Relaxed structures from a DFT study of Al(iPr-amd)(C2H5)2 adsorbed on Al/Ni-terminated NiAl(110)

They can include metastable forms and reference structures, such as a clean host or a free molecule. Learned potentials proposed many of the starting structures, and made any amorphous part.

A slab (Al57C12H27N2Ni56), relaxed in rev-vdW-DF2 with the first 56 atoms held:
154
Lattice="14.112 0 0 -4.704 11.6418 0 0 0 27.5" pbc="T T F"
Ni 0 0 6
Ni 7.056 0 6
Al 4.704 0.832 6
Al 11.76 0.832 6
Ni 2.352 1.663 6
Ni 9.408 1.663 6
Al 0 2.495 6
Al 7.056 2.495 6
Ni 4.704 3.326 6
Ni 11.76 3.326 6
Al 2.352 4.158 6
Al 9.408 4.158 6
Ni 0 4.989 6
Ni 7.056 4.989 6
Al -2.352 5.821 6
Al 4.704 5.821 6
Ni 2.352 6.652 6
Ni 9.408 6.652 6
Al 0 7.484 6
Al 7.056 7.484 6
Ni -2.352 8.316 6
Ni 4.704 8.316 6
Al 2.352 9.147 6
Al 9.408 9.147 6
Ni 0 9.979 6
Ni 7.056 9.979 6
Al -2.352 10.81 6
Al 4.704 10.81 6
Ni 3.528 0 8.037
Ni 10.584 0 8.037
Al 1.176 0.832 8.037
Al 8.232 0.832 8.037
Ni 5.88 1.663 8.037
Ni 12.936 1.663 8.037
Al 3.528 2.495 8.037
Al 10.584 2.495 8.037
Ni 1.176 3.326 8.037
Ni 8.232 3.326 8.037
Al -1.176 4.158 8.037
Al 5.88 4.158 8.037
Ni 3.528 4.989 8.037
Ni 10.584 4.989 8.037
Al 1.176 5.821 8.037
Al 8.232 5.821 8.037
Ni -1.176 6.652 8.037
Ni 5.88 6.652 8.037
Al 3.528 7.484 8.037
Al 10.584 7.484 8.037
Ni 1.176 8.316 8.037
Ni 8.232 8.316 8.037
Al -1.176 9.147 8.037
Al 5.88 9.147 8.037
Ni -3.528 9.979 8.037
Ni 3.528 9.979 8.037
Al 1.176 10.81 8.037
Al 8.232 10.81 8.037
Ni 0.001 0.003 10.038
Ni 2.356 1.665 10.041
Ni 9.409 1.662 10.038
Ni 4.703 3.326 10.044
Ni 11.76 3.325 10.041
Ni -0.001 4.99 10.04
Ni 7.054 4.987 10.038
Ni 2.353 6.653 10.042
Ni -2.349 8.319 10.036
Ni 4.703 8.314 10.046
Ni 0.002 9.978 10.045
Ni 7.054 9.973 10.039
Ni 2.351 11.639 10.041
Al 4.705 0.831 10.074
Al 11.757 0.83 10.072
Al 0.002 2.497 10.072
Al 7.054 2.493 10.07
Al 2.352 4.158 10.076
Al 9.412 4.159 10.082
Al 4.703 5.82 10.075
Al 11.757 5.818 10.079
Ni 9.408 6.65 10.051
Al 0.002 7.485 10.072
Al 7.053 7.481 10.073
Al 2.353 9.146 10.075
Al 9.409 9.147 10.072
Al -2.349 10.812 10.071
Al 4.704 10.808 10.075
Ni 3.532 -0.001 11.999
Ni 5.88 1.66 11.996
Ni 12.938 1.662 11.989
Ni 1.178 3.325 12.004
Ni 8.228 3.318 11.991
Ni 3.528 4.988 12.001
Ni 10.582 4.998 12.027
Ni -1.173 6.652 11.993
Ni 5.875 6.652 12
Ni 1.176 8.315 11.999
Ni 8.232 8.307 11.996
Ni -3.522 9.987 11.993
Ni 3.529 9.977 12.001
Ni 5.88 11.637 12.003
Al 1.182 0.833 12.182
Al 8.232 0.827 12.184
Al 3.53 2.494 12.203
Al 10.585 2.487 12.195
Al -1.172 4.153 12.192
Al 5.88 4.156 12.202
Al 1.177 5.82 12.193
Al 8.215 5.817 12.193
Al 3.525 7.483 12.202
Al 10.592 7.503 12.181
Al -1.174 9.146 12.202
Al 5.882 9.144 12.202
Al 1.178 10.809 12.202
Al 8.234 10.802 12.17
H 10.556 5.095 14.3
H 10.008 7.559 14.874
H 12.315 0.198 15.047
H 10.135 0.528 15.015
H -0.283 1.145 15.026
H 8.395 2.33 14.996
H 0.421 3.237 15.086
H -0.41 5.596 15.056
H 9.067 5.229 15.249
C 10.163 5.388 15.306
C 12.929 0.913 15.611
C 10.475 6.857 15.597
H -2.553 7.059 15.578
H 7.762 0.818 15.702
C 8.489 1.632 15.844
H 1.209 5.484 15.797
C 12.155 2.158 15.914
C 0.153 5.199 15.915
C 9.91 1.083 15.951
C 0.005 3.683 16.016
N 10.822 2.214 16.064
N 12.697 3.37 16.1
H 13.246 0.428 16.548
Al 10.948 4.083 16.585
H 10.105 7.158 16.59
H 8.22 2.174 16.766
H -0.232 5.682 16.829
H 4.62 10.908 16.99
C 10.021 0.107 17.128
H 1.868 3.392 17.099
C 0.801 3.143 17.209
H 6.33 11.336 17.226
H 0.717 2.051 17.299
H 9.767 0.616 18.07
H 0.436 3.592 18.145
C 10.733 4.439 18.52
H 9.659 4.589 18.738
H 11.201 5.417 18.741
H 10.818 2.392 19.308
H 12.384 3.206 19.279
C 11.309 3.366 19.458
H 11.194 3.626 20.523

A slab (Al57C12H27N2Ni56), relaxed in rev-vdW-DF2 with the first 56 atoms held:
154
Lattice="14.112 0 0 -4.704 11.6418 0 0 0 27.5" pbc="T T F"
Ni 0 0 6
Ni 7.056 0 6
Al 4.704 0.832 6
Al 11.76 0.832 6
Ni 2.352 1.663 6
Ni 9.408 1.663 6
Al 0 2.495 6
Al 7.056 2.495 6
Ni 4.704 3.326 6
Ni 11.76 3.326 6
Al 2.352 4.158 6
Al 9.408 4.158 6
Ni 0 4.989 6
Ni 7.056 4.989 6
Al -2.352 5.821 6
Al 4.704 5.821 6
Ni 2.352 6.652 6
Ni 9.408 6.652 6
Al 0 7.484 6
Al 7.056 7.484 6
Ni -2.352 8.316 6
Ni 4.704 8.316 6
Al 2.352 9.147 6
Al 9.408 9.147 6
Ni 0 9.979 6
Ni 7.056 9.979 6
Al -2.352 10.81 6
Al 4.704 10.81 6
Ni 3.528 0 8.037
Ni 10.584 0 8.037
Al 1.176 0.832 8.037
Al 8.232 0.832 8.037
Ni 5.88 1.663 8.037
Ni 12.936 1.663 8.037
Al 3.528 2.495 8.037
Al 10.584 2.495 8.037
Ni 1.176 3.326 8.037
Ni 8.232 3.326 8.037
Al -1.176 4.158 8.037
Al 5.88 4.158 8.037
Ni 3.528 4.989 8.037
Ni 10.584 4.989 8.037
Al 1.176 5.821 8.037
Al 8.232 5.821 8.037
Ni -1.176 6.652 8.037
Ni 5.88 6.652 8.037
Al 3.528 7.484 8.037
Al 10.584 7.484 8.037
Ni 1.176 8.316 8.037
Ni 8.232 8.316 8.037
Al -1.176 9.147 8.037
Al 5.88 9.147 8.037
Ni -3.528 9.979 8.037
Ni 3.528 9.979 8.037
Al 1.176 10.81 8.037
Al 8.232 10.81 8.037
Ni -0.001 -0.001 10.043
Ni 2.349 1.663 10.039
Ni 9.407 1.662 10.034
Ni 4.703 3.329 10.036
Ni 11.763 3.329 10.038
Ni -0.001 4.99 10.045
Ni 7.057 4.991 10.043
Ni 2.35 6.651 10.041
Ni 9.408 6.652 10.044
Ni -2.352 8.315 10.043
Ni 4.705 8.316 10.039
Ni 0.003 9.981 10.049
Ni 7.059 9.98 10.042
Al 4.703 0.833 10.074
Al 11.762 0.831 10.073
Al 0 2.495 10.075
Al 7.058 2.496 10.069
Al 2.351 4.157 10.075
Al 9.407 4.159 10.074
Al -2.352 5.822 10.075
Al 4.703 5.822 10.075
Al -0.001 7.484 10.074
Al 7.057 7.484 10.075
Al 2.352 9.145 10.073
Al 9.408 9.146 10.075
Al -2.355 10.808 10.069
Al 4.706 10.812 10.07
Ni 2.347 11.64 10.056
Ni 5.887 1.665 11.988
Ni 12.936 1.662 11.999
Ni 1.176 3.326 12
Ni 8.228 3.326 11.999
Ni 3.527 4.988 11.998
Ni 10.584 4.989 11.999
Ni -1.176 6.65 12
Ni 5.88 6.652 11.999
Ni 1.176 8.319 11.996
Ni 8.233 8.314 12.001
Ni -3.528 9.978 11.997
Ni 3.531 9.979 11.989
Ni -1.181 11.638 11.986
Ni 5.885 11.638 12
Al 1.176 0.832 12.198
Al 8.245 0.834 12.195
Al 3.529 2.491 12.193
Al 10.584 2.494 12.161
Al -1.177 4.156 12.2
Al 5.878 4.158 12.19
Al 1.177 5.823 12.2
Al 8.232 5.82 12.201
Al 3.527 7.483 12.194
Al 10.585 7.483 12.202
Al -1.178 9.143 12.195
Al 5.883 9.144 12.184
Al 1.176 10.806 12.249
Al 8.235 10.809 12.201
H 6.07 0.117 14.414
H -0.991 10.82 14.836
H 4.24 9.397 15.022
H 1.473 10.068 14.994
H 5.951 11.206 15.003
H 10.907 1.756 15.093
H 5.496 2.775 15.13
H 9.871 3.217 15.102
H 7.779 3.763 15.19
C 1.161 11.09 15.283
H 5.804 8.807 15.649
C 10.17 2.327 15.674
C -0.321 11.134 15.66
H 5.465 4.415 15.831
C 4.967 9.495 15.844
H 4.065 0.509 15.945
C 8.981 1.485 16.02
C 5.823 3.387 15.986
C 5.457 10.936 15.962
C 7.344 3.35 16.125
N 8.998 0.148 16.15
N 7.752 1.96 16.263
H -0.532 10.475 16.516
H 10.663 2.674 16.596
Al 7.125 0.161 16.66
H 4.476 9.18 16.78
H 5.346 2.99 16.898
H 7.347 10.415 16.904
C 6.482 11.069 17.093
H 11.558 0.457 17.191
H 7.488 5.259 17.161
C 7.807 4.215 17.302
H 8.901 4.206 17.407
H 6.03 10.777 18.053
H 7.37 3.842 18.241
C 2.048 11.438 18.566
H 1.998 10.344 18.718
H 5.733 0.157 18.801
H 8.781 0.037 19.368
H 7.809 1.51 19.44
C 7.762 0.415 19.546
H 7.519 0.202 20.6

A slab (Al57C12H27N2Ni56), relaxed in rev-vdW-DF2 with the first 56 atoms held:
154
Lattice="14.112 0 0 -4.704 11.6418 0 0 0 27.5" pbc="T T F"
Ni 0 0 6
Ni 7.056 0 6
Al 4.704 0.832 6
Al 11.76 0.832 6
Ni 2.352 1.663 6
Ni 9.408 1.663 6
Al 0 2.495 6
Al 7.056 2.495 6
Ni 4.704 3.326 6
Ni 11.76 3.326 6
Al 2.352 4.158 6
Al 9.408 4.158 6
Ni 0 4.989 6
Ni 7.056 4.989 6
Al -2.352 5.821 6
Al 4.704 5.821 6
Ni 2.352 6.652 6
Ni 9.408 6.652 6
Al 0 7.484 6
Al 7.056 7.484 6
Ni -2.352 8.316 6
Ni 4.704 8.316 6
Al 2.352 9.147 6
Al 9.408 9.147 6
Ni 0 9.979 6
Ni 7.056 9.979 6
Al -2.352 10.81 6
Al 4.704 10.81 6
Ni 3.528 0 8.037
Ni 10.584 0 8.037
Al 1.176 0.832 8.037
Al 8.232 0.832 8.037
Ni 5.88 1.663 8.037
Ni 12.936 1.663 8.037
Al 3.528 2.495 8.037
Al 10.584 2.495 8.037
Ni 1.176 3.326 8.037
Ni 8.232 3.326 8.037
Al -1.176 4.158 8.037
Al 5.88 4.158 8.037
Ni 3.528 4.989 8.037
Ni 10.584 4.989 8.037
Al 1.176 5.821 8.037
Al 8.232 5.821 8.037
Ni -1.176 6.652 8.037
Ni 5.88 6.652 8.037
Al 3.528 7.484 8.037
Al 10.584 7.484 8.037
Ni 1.176 8.316 8.037
Ni 8.232 8.316 8.037
Al -1.176 9.147 8.037
Al 5.88 9.147 8.037
Ni -3.528 9.979 8.037
Ni 3.528 9.979 8.037
Al 1.176 10.81 8.037
Al 8.232 10.81 8.037
Ni -0.001 0.004 10.04
Ni 2.354 1.667 10.041
Ni 9.408 1.662 10.038
Ni 4.701 3.328 10.044
Ni 11.76 3.325 10.038
Ni -0.003 4.991 10.042
Ni 7.051 4.987 10.037
Ni 2.351 6.654 10.043
Ni -2.349 8.321 10.034
Ni 4.703 8.316 10.046
Ni 0.001 9.98 10.044
Ni 7.054 9.976 10.041
Ni 2.351 11.64 10.042
Al 4.703 0.832 10.073
Al 11.757 0.831 10.073
Al 0 2.498 10.074
Al 7.052 2.493 10.068
Al 2.35 4.159 10.076
Al 9.41 4.159 10.079
Al 4.702 5.821 10.076
Al 11.758 5.821 10.076
Ni 9.406 6.651 10.053
Al 0 7.486 10.075
Al 7.052 7.483 10.072
Al 2.352 9.147 10.076
Al 9.408 9.15 10.073
Al -2.35 10.814 10.072
Al 4.705 10.81 10.077
Ni 3.531 0.003 11.998
Ni 10.585 0.002 12.006
Ni 5.878 1.663 11.996
Ni 12.933 1.665 11.993
Ni 1.173 3.329 12.005
Ni 8.222 3.318 11.987
Ni 3.525 4.99 12.001
Ni 10.578 5.01 12.013
Ni -1.177 6.654 11.997
Ni 5.875 6.655 12
Ni 1.175 8.317 12
Ni 8.23 8.309 11.997
Ni -3.524 9.99 11.995
Ni 3.528 9.979 12.002
Al 1.179 0.836 12.185
Al 8.232 0.829 12.186
Al 3.526 2.497 12.202
Al 10.581 2.498 12.196
Al -1.18 4.158 12.194
Al 5.877 4.158 12.202
Al 1.175 5.822 12.195
Al 8.211 5.817 12.193
Al 3.524 7.485 12.202
Al 10.592 7.508 12.176
Al -1.176 9.149 12.201
Al 5.88 9.148 12.204
Al 1.177 10.811 12.202
Al 8.233 10.805 12.181
H 10.204 5.263 14.345
H 9.196 7.579 14.904
H 10.394 0.615 15.039
H 8.379 2.102 15.022
H -1.003 6.166 15.022
H 12.606 0.67 15.056
H -0.172 1.857 15.063
H 0.193 3.984 15.183
H 8.636 5.103 15.156
C 9.676 5.453 15.312
C 13.087 1.469 15.637
H 8.01 0.503 15.726
C 9.699 6.944 15.66
H 0.573 6.362 15.831
H 10.731 7.325 15.758
C 8.587 1.428 15.868
C 12.114 2.563 15.948
C -0.424 5.904 15.922
C 10.08 1.129 15.975
N 10.787 2.398 16.08
C -0.319 4.389 16.083
N 12.445 3.845 16.152
H 13.473 1.031 16.571
Al 10.597 4.26 16.612
H 9.193 7.139 16.619
H 8.229 1.917 16.79
H -0.925 6.346 16.799
H 5.113 10.884 17.022
C 10.358 0.192 17.155
H 1.537 4.44 17.219
C 0.521 4.028 17.313
H 6.723 11.602 17.254
H 0.607 2.939 17.441
H 10.02 0.653 18.096
H 0.061 4.444 18.223
C 10.273 4.559 18.541
H 9.184 4.496 18.728
H 10.534 5.609 18.773
H 10.735 2.564 19.331
H 12.111 3.672 19.349
C 11.02 3.615 19.496
H 10.825 3.84 20.557

A slab (Al57C12H27N2Ni56), relaxed in rev-vdW-DF2 with the first 56 atoms held:
154
Lattice="14.112 0 0 -4.704 11.6418 0 0 0 27.5" pbc="T T F"
Ni 0 0 6
Ni 7.056 0 6
Al 4.704 0.832 6
Al 11.76 0.832 6
Ni 2.352 1.663 6
Ni 9.408 1.663 6
Al 0 2.495 6
Al 7.056 2.495 6
Ni 4.704 3.326 6
Ni 11.76 3.326 6
Al 2.352 4.158 6
Al 9.408 4.158 6
Ni 0 4.989 6
Ni 7.056 4.989 6
Al -2.352 5.821 6
Al 4.704 5.821 6
Ni 2.352 6.652 6
Ni 9.408 6.652 6
Al 0 7.484 6
Al 7.056 7.484 6
Ni -2.352 8.316 6
Ni 4.704 8.316 6
Al 2.352 9.147 6
Al 9.408 9.147 6
Ni 0 9.979 6
Ni 7.056 9.979 6
Al -2.352 10.81 6
Al 4.704 10.81 6
Ni 3.528 0 8.037
Ni 10.584 0 8.037
Al 1.176 0.832 8.037
Al 8.232 0.832 8.037
Ni 5.88 1.663 8.037
Ni 12.936 1.663 8.037
Al 3.528 2.495 8.037
Al 10.584 2.495 8.037
Ni 1.176 3.326 8.037
Ni 8.232 3.326 8.037
Al -1.176 4.158 8.037
Al 5.88 4.158 8.037
Ni 3.528 4.989 8.037
Ni 10.584 4.989 8.037
Al 1.176 5.821 8.037
Al 8.232 5.821 8.037
Ni -1.176 6.652 8.037
Ni 5.88 6.652 8.037
Al 3.528 7.484 8.037
Al 10.584 7.484 8.037
Ni 1.176 8.316 8.037
Ni 8.232 8.316 8.037
Al -1.176 9.147 8.037
Al 5.88 9.147 8.037
Ni -3.528 9.979 8.037
Ni 3.528 9.979 8.037
Al 1.176 10.81 8.037
Al 8.232 10.81 8.037
Ni 0.001 0.005 10.039
Ni 2.353 1.666 10.043
Ni 9.408 1.663 10.037
Ni 4.701 3.327 10.043
Ni 11.759 3.325 10.039
Ni -0.002 4.991 10.041
Ni 7.053 4.988 10.038
Ni 2.351 6.654 10.043
Ni -2.349 8.321 10.035
Ni 4.702 8.316 10.045
Ni 0.001 9.98 10.045
Ni 7.054 9.976 10.04
Ni 2.35 11.64 10.041
Al 4.703 0.832 10.074
Al 11.758 0.832 10.073
Al 0 2.498 10.073
Al 7.052 2.494 10.069
Al 2.35 4.159 10.076
Al 9.41 4.16 10.081
Al 4.702 5.821 10.075
Al 11.757 5.82 10.077
Ni 9.406 6.651 10.053
Al 0.001 7.486 10.073
Al 7.052 7.483 10.072
Al 2.351 9.147 10.076
Al 9.409 9.15 10.071
Al -2.35 10.814 10.072
Al 4.703 10.809 10.074
Ni 3.529 0.002 12
Ni 5.878 1.662 11.996
Ni 12.935 1.667 11.995
Ni 1.174 3.328 12.003
Ni 8.223 3.321 11.989
Ni 3.524 4.99 12.001
Ni 10.578 5.006 12.02
Ni -1.176 6.654 11.994
Ni 5.874 6.655 12
Ni 1.174 8.316 12
Ni 8.23 8.311 11.993
Ni -3.523 9.99 11.994
Ni 3.528 9.979 12.001
Ni 5.879 11.64 11.999
Al 1.177 0.836 12.195
Al 8.232 0.83 12.184
Al 3.527 2.496 12.203
Al 10.579 2.494 12.195
Al -1.178 4.157 12.189
Al 5.876 4.159 12.199
Al 1.174 5.822 12.197
Al 8.212 5.821 12.196
Al 3.524 7.485 12.202
Al 10.591 7.507 12.178
Al -1.175 9.149 12.202
Al 5.88 9.147 12.201
Al 1.176 10.811 12.202
Al 8.234 10.806 12.174
H 10.37 5.178 14.322
H 9.945 7.68 14.845
H 7.843 2.632 15.004
H 11.55 0.17 15.078
H 9.407 0.683 15.056
H 13.136 0.988 15.059
H -0.703 5.389 15.107
H -0.082 2.969 15.198
H 8.825 5.418 15.158
C 9.922 5.508 15.292
C 12.223 0.823 15.649
C 10.308 6.954 15.603
H 7.062 1.201 15.722
H -2.71 7.082 15.665
C 7.862 1.942 15.863
H 0.891 5.155 15.872
C 9.224 1.264 15.987
C 11.56 2.125 15.976
C -0.187 4.964 15.982
N 10.235 2.303 16.105
C -0.464 3.468 16.113
N 12.207 3.279 16.195
H 12.507 0.302 16.577
Al 10.52 4.154 16.623
H 9.885 7.285 16.565
H 7.641 2.518 16.777
H -0.54 5.498 16.881
H 3.774 11.147 17.026
C 9.239 0.287 17.168
H 1.356 3.037 17.225
C 0.271 2.885 17.325
H 5.51 11.435 17.278
H 0.088 1.807 17.432
H 9.018 0.82 18.105
H -0.066 3.382 18.248
C 10.244 4.556 18.54
H 9.165 4.739 18.706
H 10.728 5.525 18.767
H 10.253 2.515 19.348
H 11.828 3.311 19.41
C 10.746 3.485 19.521
H 10.568 3.754 20.575
